Relaxed point defects in Ca4Bi2O (I4/mmm)

Each is one defect in a periodic cell, named by the atoms that it adds and removes. Nearby atoms may have rearranged, and its site needn't be the most stable one. Unless it was free, the lattice is the bulk crystal's, which may come from another functional.

One interstitial Sb atom (Bi14Ca28O7Sb, charge -1), loosely relaxed in r2SCAN+rVV10:
50
Lattice="9.4293 -4.7146 0 2.3573 7.072 -8.2161 2.3573 7.072 8.2161" pbc="T T T"
Bi 4.589 4.733 -5.922
Bi 9.412 4.819 -5.901
Bi 9.402 1.406 -5.661
Ca 7.047 7.014 -5.52
Ca 6.709 2.555 -5.286
Ca 2.664 7.314 -5.314
Ca 9.444 -0.08 -2.914
Ca 9.404 4.681 -2.659
Ca 4.718 4.668 -2.601
Ca 4.773 9.45 -2.632
Bi 2.377 6.931 -2.276
Bi 7.074 6.993 -2.323
Bi 11.797 7.014 -2.301
Bi 2.403 2.32 -2.241
Bi 7.047 2.284 -2.227
O 9.422 4.609 -0.277
O 4.758 9.346 -0.272
O 9.396 9.412 -0.299
Ca 11.797 4.508 -0.167
Ca 11.787 9.531 -0.197
Ca 2.319 -0.074 -0.058
O 4.693 -0.057 -0.063
O 4.742 4.67 -0.069
Ca 7.077 9.38 -0.098
Ca 9.445 -2.377 -0.035
Ca 7.073 -0.06 0.002
Ca 4.721 2.305 0.007
Ca 9.42 2.273 -0.038
Ca 2.362 4.67 0.002
Ca 7.118 4.681 -0.048
Ca 4.747 7.016 -0.027
Ca 9.403 11.734 -0.024
O 9.433 -0.052 0.156
Ca 9.645 7.017 0.211
Ca 4.501 11.738 0.22
Bi 6.989 2.268 2.297
Bi 2.451 2.368 2.294
Bi 2.377 6.892 2.305
Bi 7.181 6.968 2.294
Sb 11.798 5.659 2.509
Ca 9.438 -0.043 2.641
Ca 4.744 4.676 2.697
Ca 9.176 4.383 2.872
Ca 4.987 9.127 2.891
Ca 2.395 7.002 5.548
Ca 7.019 2.244 5.568
Ca 7.075 7.017 5.604
Bi 4.726 4.689 5.888
Bi 9.429 4.75 5.93
O 2.374 7.077 7.925
